Relaxed structures from a DFT study of Al on Si's site at the Si core of the basal 90° Shockley partial in SiC (P63mc)

They can include metastable forms and reference structures, such as a clean host or a free molecule. Learned potentials proposed many of the starting structures, and made any amorphous part.

Carriers that the clean core traps (448 C and 448 Si atoms, charge +2), relaxed in r2SCAN:
896
Lattice="19.5527 -20.1928 -1.5565 17.7566 20.1928 1.5522 0 0 12.3107" pbc="T T T"
Si 8.975 -2.385 -0.185
C 8.89 -5.502 -0.063
C 17.575 -17.966 -0.006
Si 19.372 -17.34 -0.003
C 19.451 -15.449 -0.007
Si 15.94 -14.791 -0.004
Si 21.243 -14.823 -0.008
C 15.968 -12.905 -0.008
C 21.281 -12.921 -0.012
Si 14.206 -12.27 -0.008
Si 19.512 -12.287 -0.01
Si 24.852 -12.313 -0.019
C 14.204 -10.401 -0.012
C 19.52 -10.396 -0.011
C 24.865 -10.399 -0.014
Si 12.429 -9.786 -0.014
Si 17.742 -9.765 -0.011
Si 23.084 -9.757 -0.012
Si 28.433 -9.768 -0.016
C 12.412 -7.915 -0.019
C 17.721 -7.873 -0.011
C 23.078 -7.844 -0.011
C 28.443 -7.835 -0.01
Si 8.883 -7.349 -0.035
Si 14.172 -7.281 -0.012
Si 19.49 -7.242 -0.011
Si 24.86 -7.202 -0.011
Si 30.237 -7.22 -0.013
C 14.132 -5.405 -0.01
C 19.439 -5.351 -0.011
C 24.836 -5.282 -0.008
C 30.265 -5.298 -0.014
Si 10.645 -4.885 -0.019
Si 5.409 -4.81 -0.02
Si 15.875 -4.748 -0.008
Si 21.203 -4.709 -0.013
Si 32.088 -4.707 -0.005
Si 26.625 -4.622 0.023
C 10.654 -3.055 -0.009
C 5.49 -2.924 -0.017
C 15.777 -2.857 -0.002
C 21.092 -2.811 -0.018
C 32.171 -2.796 -0.005
Si 13.99 -2.254 0.001
Si 3.79 -2.237 0.013
Si 19.267 -2.199 -0.01
Si 30.39 -2.154 -0.005
Si 24.66 -2.128 -0.002
C 13.788 -0.366 0.026
C 19.065 -0.313 -0.009
C 30.672 -0.251 -0.005
C 36.004 -0.305 0.002
C 26.587 -2.664 0.067
C 4.052 -0.345 0.075
Si 5.933 0.244 0.125
Si 11.992 0.229 0.07
Si 27.208 0.568 0.374
Si 9.407 0.204 1.202
C 8.072 -3.026 1.363
Si 25.098 0.539 1.398
C 8.967 2.095 1.413
C 20.228 -17.98 1.539
C 22.116 -15.466 1.532
C 16.804 -15.433 1.532
Si 23.919 -14.852 1.524
Si 18.585 -14.806 1.531
C 13.324 -12.881 1.53
C 18.621 -12.912 1.529
C 23.952 -12.94 1.522
Si 16.857 -12.278 1.529
Si 22.178 -12.296 1.527
C 11.548 -10.408 1.526
C 16.859 -10.398 1.528
C 22.19 -10.394 1.527
C 27.539 -10.411 1.522
Si 9.772 -9.801 1.522
Si 15.085 -9.773 1.528
Si 20.408 -9.762 1.528
Si 25.76 -9.759 1.524
C 9.765 -7.94 1.511
C 15.064 -7.893 1.525
C 20.393 -7.861 1.528
C 25.763 -7.832 1.528
Si 11.53 -7.321 1.526
Si 16.825 -7.256 1.528
Si 22.168 -7.227 1.528
Si 27.549 -7.195 1.532
C 6.257 -5.454 1.516
C 11.51 -5.462 1.529
C 16.775 -5.371 1.53
C 22.123 -5.329 1.527
C 27.558 -5.267 1.542
Si 8.03 -4.874 1.457
Si 13.243 -4.785 1.529
Si 18.528 -4.726 1.529
Si 23.895 -4.679 1.528
Si 29.386 -4.67 1.538
C 2.887 -2.87 1.544
C 13.17 -2.896 1.54
C 18.417 -2.833 1.53
C 23.79 -2.779 1.522
C 29.458 -2.764 1.544
Si 6.373 -2.357 1.528
Si 11.397 -2.31 1.525
Si 16.612 -2.217 1.538
Si 21.945 -2.178 1.523
Si 33.126 -2.188 1.542
C 21.717 -0.292 1.513
C 33.371 -0.289 1.529
Si 19.901 0.33 1.529
Si 35.176 0.336 1.54
C 14.384 2.177 1.548
C 19.729 2.221 1.535
C 24.915 2.386 1.543
Si 5.182 2.796 1.547
Si 10.753 2.756 1.515
Si 16.154 2.821 1.542
Si 21.466 2.869 1.533
C 5.246 4.697 1.537
C 10.688 4.659 1.53
C 16.068 4.712 1.54
C 21.397 4.751 1.539
C 31.919 4.78 1.549
Si 7.056 5.306 1.509
Si 12.469 5.314 1.538
Si 17.836 5.356 1.539
Si 23.142 5.412 1.546
C 7.076 7.229 1.527
C 12.444 7.225 1.54
C 17.798 7.251 1.541
C 23.118 7.287 1.543
C 28.425 7.326 1.543
Si 10.654 7.849 1.538
Si 16.012 7.869 1.542
Si 21.339 7.892 1.541
Si 26.649 7.925 1.546
C 10.658 9.77 1.542
C 16.007 9.764 1.544
C 21.328 9.768 1.541
C 26.643 9.78 1.537
Si 14.23 10.398 1.544
Si 19.557 10.398 1.543
Si 24.866 10.389 1.539
C 14.251 12.307 1.548
C 19.572 12.288 1.545
C 24.866 12.254 1.535
Si 16.042 12.926 1.548
Si 21.347 12.901 1.542
C 21.389 14.782 1.544
Si 27.667 -2.097 1.6
C 11.157 -0.421 1.592
C 1.34 -0.317 1.557
C 16.398 -0.331 1.555
Si 3.152 0.303 1.572
Si 14.572 0.285 1.581
Si 29.94 0.399 1.574
C 3.35 2.194 1.555
C 30.084 2.287 1.568
Si 31.86 2.901 1.56
Si 26.654 3.011 1.603
C 26.662 4.856 1.571
Si 28.422 5.469 1.553
C 16.096 14.823 1.552
Si 17.894 15.448 1.552
C 18.002 17.346 1.559
Si 16.257 17.99 1.559
C 28.173 -0.235 1.729
C 6.744 -0.521 1.761
C 8.276 -0.526 2.472
Si 8.809 -2.356 2.906
Si 8.883 -7.336 3.045
C 8.879 -5.477 3.02
Si 10.619 -4.829 3.049
Si 24.687 -2.123 3.034
C 30.827 -0.253 3.046
C 24.419 -0.237 2.982
Si 22.557 0.364 3.037
Si 7.942 2.718 2.972
C 7.953 4.641 3.027
C 17.571 -17.965 3.074
Si 19.367 -17.34 3.076
C 19.449 -15.448 3.071
Si 15.95 -14.778 3.071
Si 21.241 -14.822 3.069
C 15.975 -12.897 3.07
C 21.28 -12.92 3.066
Si 14.209 -12.272 3.07
Si 19.511 -12.287 3.068
Si 24.854 -12.314 3.059
C 14.206 -10.403 3.068
C 19.519 -10.396 3.068
C 24.866 -10.4 3.063
Si 12.432 -9.791 3.065
Si 17.742 -9.766 3.068
Si 23.084 -9.759 3.066
Si 28.433 -9.766 3.064
C 12.419 -7.925 3.059
C 17.721 -7.874 3.067
C 23.077 -7.845 3.066
C 28.442 -7.833 3.072
Si 14.174 -7.282 3.063
Si 19.49 -7.242 3.067
Si 24.858 -7.204 3.066
Si 30.236 -7.216 3.077
C 14.135 -5.406 3.063
C 19.438 -5.351 3.068
C 24.834 -5.288 3.065
C 30.264 -5.293 3.087
Si 5.41 -4.816 3.066
Si 15.875 -4.746 3.069
Si 21.201 -4.709 3.065
Si 32.091 -4.707 3.079
Si 26.622 -4.628 3.07
C 5.495 -2.938 3.075
C 10.576 -2.936 3.056
C 15.774 -2.853 3.075
C 21.089 -2.814 3.062
C 32.184 -2.807 3.088
C 26.577 -2.688 3.066
Si 3.784 -2.247 3.084
Si 13.981 -2.247 3.084
Si 19.267 -2.2 3.068
Si 30.419 -2.122 3.083
C 13.703 -0.366 3.138
C 3.968 -0.349 3.115
C 19.06 -0.315 3.064
C 36.001 -0.304 3.089
Si 5.765 0.241 3.15
Si 0.507 0.322 3.102
Si 17.252 0.312 3.081
Si 32.571 0.361 3.076
C 6.066 2.131 3.07
C 11.663 2.119 3.086
C 17.073 2.204 3.078
C 22.355 2.248 3.073
C 32.709 2.253 3.086
C 27.525 2.382 3.139
Si 2.487 2.831 3.097
Si 13.454 2.781 3.088
Si 18.824 2.845 3.073
Si 24.064 2.936 3.092
Si 34.488 2.874 3.086
Si 29.275 3.008 3.1
C 13.378 4.68 3.079
C 18.742 4.73 3.076
C 24.029 4.804 3.093
C 29.298 4.854 3.085
Si 9.758 5.276 3.065
Si 15.156 5.334 3.08
Si 20.497 5.377 3.077
Si 31.07 5.443 3.087
Si 25.775 5.459 3.102
C 9.757 7.206 3.075
C 15.122 7.238 3.081
C 20.463 7.264 3.079
C 25.768 7.318 3.088
Si 7.977 7.859 3.07
Si 13.333 7.857 3.081
Si 18.681 7.88 3.079
Si 23.99 7.913 3.082
Si 29.31 7.927 3.083
C 13.332 9.765 3.083
C 18.672 9.766 3.081
C 23.982 9.775 3.078
Si 11.554 10.412 3.082
Si 16.898 10.398 3.083
Si 22.209 10.395 3.08
C 11.57 12.338 3.087
C 16.919 12.297 3.086
C 22.216 12.273 3.08
Si 13.369 12.942 3.087
Si 18.7 12.918 3.085
Si 23.99 12.873 3.074
C 13.414 14.846 3.091
C 18.753 14.808 3.089
Si 20.54 15.428 3.086
Si 15.227 15.46 3.092
C 15.331 17.362 3.096
Si 18.912 17.978 3.099
Si 11.822 0.22 3.186
Si 27.875 0.573 3.436
Si 8.34 0.214 4.294
C 8.058 -3.005 4.496
Si 29.967 0.541 4.487
C 8.795 2.081 4.503
C 20.223 -17.979 4.615
Si 22.036 -17.359 4.616
C 22.115 -15.464 4.607
C 16.799 -15.435 4.611
Si 23.918 -14.85 4.599
Si 18.583 -14.808 4.611
C 13.32 -12.889 4.608
C 18.62 -12.913 4.608
C 23.951 -12.939 4.598
Si 16.856 -12.279 4.609
Si 22.177 -12.296 4.604
C 11.549 -10.409 4.604
C 16.859 -10.398 4.608
C 22.19 -10.395 4.605
C 27.538 -10.412 4.599
Si 9.773 -9.802 4.597
Si 15.084 -9.773 4.606
Si 20.409 -9.761 4.606
Si 25.76 -9.759 4.602
C 9.766 -7.942 4.584
C 15.063 -7.891 4.605
C 20.394 -7.86 4.606
C 25.761 -7.831 4.606
Si 11.529 -7.319 4.589
Si 16.825 -7.255 4.606
Si 22.17 -7.225 4.605
Si 27.544 -7.188 4.61
C 6.257 -5.46 4.598
C 11.509 -5.457 4.582
C 16.774 -5.371 4.607
C 22.128 -5.324 4.604
C 27.535 -5.247 4.62
Si 8.021 -4.865 4.556
Si 13.249 -4.796 4.603
Si 18.528 -4.726 4.607
Si 23.904 -4.673 4.601
Si 29.339 -4.617 4.61
C 2.889 -2.864 4.625
C 13.184 -2.917 4.612
C 18.417 -2.833 4.608
C 23.816 -2.764 4.591
C 29.336 -2.633 4.61
Si 11.416 -2.363 4.625
Si 6.377 -2.297 4.611
Si 16.614 -2.217 4.614
Si 21.952 -2.174 4.595
Si 33.131 -2.182 4.618
C 16.413 -0.331 4.62
C 21.707 -0.292 4.571
C 33.36 -0.286 4.627
Si 14.598 0.287 4.638
Si 19.896 0.33 4.596
Si 35.161 0.338 4.63
Si 25.11 0.393 4.579
C 3.363 2.189 4.639
C 14.4 2.18 4.621
C 19.721 2.22 4.611
C 24.955 2.289 4.622
C 30.139 2.389 4.625
Si 10.684 2.683 4.599
Si 5.201 2.782 4.631
Si 16.162 2.824 4.618
Si 21.457 2.87 4.609
Si 31.892 2.941 4.623
C 10.655 4.618 4.61
C 5.253 4.687 4.617
C 16.073 4.713 4.617
C 21.392 4.753 4.615
C 26.659 4.842 4.642
C 31.938 4.808 4.623
Si 7.063 5.292 4.589
Si 12.452 5.293 4.615
Si 17.839 5.357 4.616
Si 23.133 5.425 4.619
Si 28.422 5.458 4.63
C 7.079 7.221 4.604
C 12.435 7.214 4.617
C 17.8 7.252 4.618
C 23.113 7.295 4.62
C 28.424 7.32 4.624
Si 10.652 7.85 4.615
Si 16.013 7.869 4.619
Si 21.336 7.895 4.618
Si 26.649 7.925 4.623
C 10.657 9.77 4.619
C 16.008 9.765 4.621
C 21.327 9.77 4.619
C 26.643 9.78 4.614
Si 14.23 10.4 4.622
Si 19.555 10.398 4.621
Si 24.867 10.391 4.616
C 14.252 12.309 4.625
C 19.571 12.288 4.623
C 24.867 12.259 4.612
Si 16.042 12.927 4.626
Si 21.346 12.901 4.621
C 16.096 14.823 4.63
C 21.388 14.781 4.623
Si 17.894 15.449 4.63
C 18.003 17.348 4.638
Si 16.257 17.991 4.638
Si 27.384 -2.075 4.66
C 6.593 -0.402 4.69
C 1.352 -0.317 4.651
Si 3.178 0.298 4.673
Si 26.658 2.989 4.656
C 11.027 -0.534 4.835
C 26.881 -0.237 4.772
C 9.484 -0.554 5.513
Si 8.975 -2.385 5.97
Si 15.937 -14.792 6.147
Si 21.242 -14.824 6.148
C 15.966 -12.907 6.147
C 21.28 -12.922 6.144
Si 14.204 -12.273 6.146
Si 19.511 -12.287 6.146
Si 24.852 -12.313 6.136
C 14.203 -10.403 6.145
C 19.52 -10.396 6.145
C 24.865 -10.399 6.141
Si 12.429 -9.787 6.142
Si 17.742 -9.765 6.146
Si 23.083 -9.758 6.143
Si 28.433 -9.768 6.139
C 12.412 -7.916 6.136
C 17.722 -7.873 6.145
C 23.076 -7.845 6.144
C 28.442 -7.834 6.145
Si 8.883 -7.349 6.12
Si 14.172 -7.281 6.143
Si 19.49 -7.241 6.145
Si 24.857 -7.205 6.144
Si 30.235 -7.216 6.139
C 8.89 -5.502 6.092
C 14.132 -5.405 6.146
C 19.439 -5.35 6.145
C 24.83 -5.287 6.148
C 30.26 -5.292 6.136
Si 10.645 -4.885 6.136
Si 5.409 -4.81 6.135
Si 15.876 -4.748 6.147
Si 21.203 -4.707 6.143
Si 32.082 -4.699 6.146
C 10.654 -3.055 6.146
C 5.49 -2.924 6.138
C 21.093 -2.809 6.139
C 32.159 -2.788 6.145
Si 19.268 -2.198 6.146
Si 30.377 -2.12 6.131
C 19.066 -0.312 6.148
C 24.246 -0.259 6.095
C 30.639 -0.223 6.097
Si 22.49 0.356 6.122
Si 32.491 0.373 6.132
C 11.69 2.121 6.141
C 22.343 2.249 6.144
Si 7.953 2.722 6.091
Si 24.051 2.947 6.137
C 7.957 4.644 6.126
Si 9.759 5.28 6.144
Si 7.977 7.859 6.146
C 17.565 -17.966 6.152
Si 19.367 -17.341 6.154
C 19.448 -15.45 6.15
Si 26.617 -4.633 6.178
C 15.777 -2.857 6.153
C 26.563 -2.691 6.231
Si 13.99 -2.254 6.157
Si 3.79 -2.237 6.169
Si 24.643 -2.122 6.159
C 13.789 -0.366 6.181
C 4.052 -0.345 6.231
C 35.992 -0.304 6.169
Si 11.992 0.229 6.225
Si 0.494 0.323 6.179
Si 17.244 0.312 6.163
C 6.097 2.141 6.186
C 17.071 2.203 6.159
C 32.693 2.254 6.163
C 27.509 2.365 6.206
Si 13.466 2.793 6.152
Si 18.823 2.842 6.154
Si 34.481 2.87 6.164
Si 29.265 2.96 6.164
C 13.383 4.687 6.154
C 18.741 4.729 6.156
C 24.024 4.81 6.15
C 29.29 4.822 6.169
Si 15.159 5.337 6.155
Si 20.497 5.377 6.155
Si 31.062 5.432 6.16
Si 25.772 5.46 6.168
C 9.758 7.209 6.152
C 15.124 7.239 6.157
C 20.463 7.264 6.158
C 25.767 7.319 6.163
Si 13.334 7.856 6.155
Si 18.681 7.88 6.158
Si 23.989 7.913 6.159
Si 29.31 7.926 6.16
C 13.334 9.763 6.159
C 18.672 9.766 6.16
C 23.982 9.775 6.155
Si 11.556 10.408 6.159
Si 16.898 10.398 6.161
Si 22.209 10.395 6.157
C 11.575 12.329 6.164
C 16.918 12.298 6.164
C 22.217 12.273 6.158
Si 13.37 12.941 6.166
Si 18.7 12.919 6.163
Si 23.991 12.87 6.153
C 13.418 14.844 6.171
C 18.753 14.81 6.167
Si 20.54 15.431 6.166
Si 15.227 15.461 6.17
C 15.333 17.362 6.176
Si 18.912 17.979 6.181
Si 5.933 0.244 6.281
Si 27.163 0.554 6.458
Si 9.407 0.204 7.357
C 8.072 -3.026 7.518
Si 25.065 0.557 7.548
Si 8.03 -4.874 7.612
C 8.968 2.095 7.569
C 20.225 -17.981 7.694
C 22.116 -15.466 7.688
C 16.796 -15.435 7.688
Si 23.919 -14.852 7.679
Si 18.582 -14.807 7.687
C 13.319 -12.891 7.686
C 18.619 -12.914 7.685
C 23.951 -12.94 7.677
Si 16.854 -12.281 7.684
Si 22.178 -12.296 7.682
C 11.548 -10.41 7.682
C 16.858 -10.4 7.684
C 22.19 -10.395 7.682
C 27.539 -10.411 7.677
Si 9.772 -9.802 7.678
Si 15.084 -9.775 7.683
Si 20.408 -9.762 7.684
Si 25.76 -9.76 7.68
C 9.765 -7.941 7.666
C 15.064 -7.894 7.681
C 20.393 -7.862 7.684
C 25.762 -7.834 7.683
Si 11.53 -7.322 7.681
Si 16.825 -7.256 7.684
Si 22.168 -7.228 7.683
Si 27.548 -7.199 7.687
C 6.257 -5.454 7.672
C 11.51 -5.463 7.684
C 16.775 -5.371 7.685
C 22.122 -5.329 7.683
C 27.557 -5.271 7.697
Si 13.243 -4.785 7.684
Si 18.528 -4.726 7.684
Si 23.894 -4.68 7.685
Si 29.383 -4.673 7.688
C 2.886 -2.87 7.7
C 13.17 -2.896 7.695
C 18.417 -2.832 7.685
C 23.786 -2.778 7.687
C 29.448 -2.765 7.692
Si 6.373 -2.357 7.683
Si 11.397 -2.31 7.681
Si 16.612 -2.217 7.694
Si 21.941 -2.177 7.684
Si 33.106 -2.186 7.691
Si 27.652 -2.131 7.732
C 11.157 -0.421 7.747
C 1.34 -0.317 7.714
C 16.398 -0.331 7.71
C 21.707 -0.291 7.682
C 33.308 -0.284 7.688
Si 3.152 0.303 7.728
Si 14.572 0.285 7.736
Si 19.896 0.331 7.692
Si 35.148 0.339 7.7
Si 29.911 0.409 7.666
C 3.349 2.194 7.71
C 14.384 2.177 7.704
C 19.727 2.221 7.693
C 30.076 2.284 7.707
C 24.902 2.4 7.691
Si 5.181 2.796 7.702
Si 10.753 2.756 7.67
Si 16.154 2.822 7.698
Si 21.463 2.871 7.687
Si 31.856 2.901 7.696
Si 26.637 3.03 7.707
C 5.246 4.697 7.693
C 10.688 4.659 7.686
C 16.069 4.712 7.695
C 21.396 4.752 7.695
C 31.914 4.777 7.702
C 26.659 4.863 7.718
Si 7.056 5.306 7.665
Si 12.469 5.314 7.694
Si 17.836 5.356 7.695
Si 23.14 5.414 7.698
Si 28.422 5.464 7.701
C 7.076 7.229 7.682
C 12.444 7.225 7.695
C 17.798 7.251 7.696
C 23.118 7.288 7.699
C 28.426 7.321 7.7
Si 10.654 7.849 7.693
Si 16.012 7.869 7.697
Si 21.338 7.893 7.697
Si 26.649 7.924 7.701
C 10.658 9.77 7.697
C 16.007 9.764 7.699
C 21.328 9.768 7.696
C 26.644 9.779 7.692
Si 14.229 10.398 7.7
Si 19.557 10.398 7.698
Si 24.866 10.389 7.694
C 14.251 12.308 7.704
C 19.572 12.288 7.701
C 24.866 12.253 7.69
Si 16.041 12.927 7.704
Si 21.347 12.901 7.698
C 16.095 14.824 7.709
C 21.389 14.782 7.7
Si 17.892 15.449 7.708
C 18 17.347 7.717
Si 16.253 17.991 7.716
C 28.155 -0.254 7.804
C 6.745 -0.522 7.916
C 8.277 -0.526 8.627
Si 8.809 -2.356 9.061
Si 7.942 2.718 9.128
C 17.565 -17.966 9.228
Si 19.367 -17.34 9.23
C 19.447 -15.449 9.226
Si 15.944 -14.785 9.228
Si 21.24 -14.822 9.224
C 15.969 -12.904 9.225
C 21.279 -12.921 9.221
Si 14.205 -12.275 9.226
Si 19.51 -12.287 9.223
Si 24.854 -12.315 9.214
C 14.205 -10.406 9.222
C 19.519 -10.396 9.223
C 24.866 -10.401 9.219
Si 12.431 -9.791 9.22
Si 17.741 -9.767 9.223
Si 23.084 -9.759 9.221
Si 28.433 -9.768 9.219
C 12.419 -7.926 9.215
C 17.721 -7.875 9.223
C 23.078 -7.845 9.222
C 28.442 -7.835 9.228
Si 8.883 -7.336 9.2
Si 14.174 -7.282 9.218
Si 19.489 -7.243 9.223
Si 24.859 -7.206 9.221
Si 30.236 -7.22 9.23
C 8.879 -5.478 9.175
C 14.135 -5.406 9.219
C 19.437 -5.352 9.223
C 24.836 -5.289 9.221
C 30.262 -5.297 9.24
Si 5.41 -4.816 9.221
Si 10.619 -4.829 9.204
Si 15.875 -4.746 9.224
Si 21.2 -4.71 9.222
Si 32.086 -4.706 9.233
Si 26.625 -4.635 9.227
C 5.495 -2.939 9.23
C 10.576 -2.936 9.211
C 15.773 -2.853 9.23
C 21.086 -2.815 9.221
C 32.166 -2.795 9.242
C 26.59 -2.684 9.228
Si 3.785 -2.247 9.239
Si 13.981 -2.247 9.239
Si 19.264 -2.2 9.225
Si 30.386 -2.157 9.245
Si 24.692 -2.13 9.196
C 19.055 -0.315 9.224
C 35.991 -0.303 9.24
C 24.446 -0.233 9.157
C 30.673 -0.249 9.237
Si 17.249 0.312 9.238
Si 22.55 0.37 9.201
Si 32.546 0.38 9.239
C 6.066 2.131 9.225
C 11.663 2.119 9.241
C 17.073 2.204 9.234
C 22.358 2.252 9.23
C 32.686 2.257 9.244
Si 13.454 2.781 9.243
Si 18.824 2.846 9.23
Si 24.061 2.949 9.241
Si 34.483 2.875 9.241
Si 29.268 2.98 9.226
C 7.953 4.641 9.182
C 13.378 4.68 9.235
C 18.742 4.731 9.233
C 24.029 4.81 9.25
C 29.287 4.825 9.243
Si 9.758 5.276 9.22
Si 15.156 5.334 9.235
Si 20.497 5.378 9.233
Si 31.062 5.432 9.238
C 9.757 7.206 9.23
C 15.122 7.238 9.236
C 20.463 7.264 9.235
C 25.769 7.317 9.244
Si 7.977 7.859 9.225
Si 13.333 7.857 9.236
Si 18.681 7.88 9.235
Si 23.99 7.912 9.238
Si 29.308 7.925 9.239
C 13.332 9.765 9.239
C 18.672 9.766 9.237
C 23.983 9.774 9.234
Si 11.554 10.412 9.236
Si 16.898 10.398 9.238
Si 22.209 10.395 9.235
C 11.569 12.339 9.24
C 16.919 12.297 9.241
C 22.217 12.273 9.236
Si 13.367 12.945 9.241
Si 18.7 12.918 9.241
Si 23.99 12.872 9.229
C 18.753 14.809 9.245
C 13.409 14.851 9.245
Si 20.54 15.428 9.242
Si 15.222 15.464 9.246
C 13.703 -0.366 9.293
C 3.97 -0.349 9.269
Si 5.766 0.241 9.304
Si 11.822 0.22 9.342
Si 0.504 0.321 9.255
Si 27.564 0.582 9.317
C 27.494 2.377 9.266
Si 2.487 2.831 9.252
Si 25.775 5.459 9.256
C 15.317 17.368 9.252
Si 18.911 17.979 9.255
Si 8.34 0.214 10.45
C 9.766 -7.943 10.739
Si 11.529 -7.319 10.744
C 11.509 -5.457 10.737
Si 8.021 -4.865 10.711
C 8.058 -3.005 10.651
C 23.819 -2.765 10.746
C 21.71 -0.293 10.73
Si 25.124 0.432 10.741
C 8.796 2.081 10.659
Si 7.063 5.292 10.744
C 20.225 -17.979 10.767
Si 22.037 -17.359 10.77
C 22.115 -15.464 10.761
C 16.798 -15.436 10.766
Si 23.918 -14.85 10.754
Si 18.584 -14.807 10.766
C 13.32 -12.89 10.765
C 18.619 -12.914 10.763
C 23.951 -12.939 10.753
Si 16.855 -12.281 10.765
Si 22.178 -12.296 10.759
C 11.549 -10.409 10.758
C 16.858 -10.399 10.762
C 22.19 -10.394 10.76
C 27.538 -10.412 10.755
Si 9.773 -9.803 10.753
Si 15.084 -9.773 10.761
Si 20.409 -9.761 10.761
Si 25.76 -9.759 10.758
C 15.063 -7.891 10.759
C 20.394 -7.86 10.761
C 25.761 -7.832 10.761
Si 16.824 -7.256 10.761
Si 22.171 -7.225 10.761
Si 27.544 -7.191 10.767
C 6.257 -5.46 10.753
C 16.774 -5.371 10.763
C 22.129 -5.325 10.76
C 27.538 -5.249 10.777
Si 13.249 -4.797 10.758
Si 18.527 -4.727 10.762
Si 23.905 -4.674 10.757
Si 29.346 -4.638 10.771
C 2.889 -2.864 10.779
C 13.184 -2.917 10.767
C 18.415 -2.834 10.764
C 29.354 -2.664 10.778
Si 11.416 -2.363 10.781
Si 6.377 -2.297 10.766
Si 16.612 -2.217 10.769
Si 21.952 -2.177 10.751
Si 33.126 -2.187 10.774
Si 27.447 -2.095 10.81
C 6.593 -0.402 10.846
C 1.355 -0.317 10.802
C 16.41 -0.331 10.776
C 33.343 -0.285 10.775
Si 3.18 0.298 10.826
Si 14.597 0.287 10.794
Si 19.895 0.33 10.753
Si 35.163 0.338 10.78
Si 30.157 0.54 10.781
C 3.364 2.188 10.794
C 14.4 2.18 10.777
C 19.725 2.221 10.767
C 24.961 2.301 10.777
C 30.083 2.345 10.79
Si 10.684 2.683 10.754
Si 5.202 2.782 10.785
Si 16.161 2.825 10.773
Si 21.46 2.872 10.767
Si 31.888 2.935 10.786
Si 26.662 2.993 10.834
C 10.655 4.618 10.765
C 5.253 4.687 10.772
C 16.073 4.714 10.773
C 21.394 4.753 10.772
C 26.662 4.837 10.796
C 31.919 4.795 10.782
Si 12.452 5.293 10.771
Si 17.838 5.358 10.772
Si 23.135 5.426 10.778
Si 28.423 5.453 10.79
C 7.079 7.221 10.76
C 12.435 7.214 10.773
C 17.8 7.252 10.774
C 23.114 7.295 10.776
C 28.425 7.314 10.779
Si 10.652 7.85 10.77
Si 16.013 7.869 10.774
Si 21.336 7.895 10.774
Si 26.65 7.922 10.78
C 10.658 9.77 10.774
C 16.007 9.765 10.776
C 21.327 9.77 10.774
C 26.644 9.777 10.77
Si 14.23 10.4 10.776
Si 19.556 10.398 10.776
Si 24.867 10.39 10.771
C 14.251 12.31 10.779
C 19.571 12.288 10.778
C 24.868 12.258 10.767
Si 16.041 12.928 10.78
Si 21.346 12.9 10.776
C 16.094 14.826 10.783
C 21.388 14.78 10.778
Si 17.893 15.45 10.784
C 17.999 17.35 10.792
Si 16.251 17.991 10.791
C 27.12 -0.2 10.89
C 11.026 -0.534 10.991
C 9.484 -0.554 11.668
C 24.291 -0.26 12.236
Si 7.953 2.722 12.247
Si 0.501 0.323 12.328
Si 17.244 0.311 12.317
Si 22.509 0.357 12.269
Si 32.551 0.373 12.32
C 6.097 2.14 12.341
C 11.69 2.121 12.297
C 17.071 2.203 12.314
C 22.354 2.247 12.298
C 32.689 2.254 12.321
Si 13.466 2.793 12.307
Si 18.824 2.843 12.309
Si 24.061 2.947 12.31
Si 34.486 2.873 12.323
C 7.957 4.644 12.282
C 13.382 4.687 12.31
C 18.742 4.729 12.311
C 24.029 4.808 12.309
C 29.291 4.821 12.328
Si 9.759 5.28 12.3
Si 15.159 5.337 12.31
Si 20.497 5.377 12.312
Si 31.06 5.432 12.327
Si 25.778 5.454 12.334
C 9.758 7.209 12.307
C 15.124 7.239 12.312
C 20.463 7.264 12.313
C 25.769 7.314 12.319
Si 7.977 7.858 12.302
Si 13.334 7.856 12.311
Si 18.681 7.88 12.313
Si 23.991 7.911 12.315
Si 29.31 7.926 12.316
C 13.334 9.763 12.313
C 18.672 9.766 12.315
C 23.983 9.773 12.311
Si 11.556 10.407 12.314
Si 16.898 10.398 12.316
Si 22.21 10.394 12.313
C 11.575 12.328 12.319
C 16.918 12.298 12.318
C 22.217 12.272 12.313
Si 13.37 12.941 12.32
Si 18.7 12.919 12.318
Si 23.991 12.869 12.308
C 13.417 14.846 12.324
C 18.753 14.81 12.321
Si 20.54 15.431 12.32
Si 15.227 15.461 12.325
C 15.329 17.364 12.33
Si 18.913 17.979 12.334
C 27.509 2.375 12.382
Si 29.253 2.963 12.364
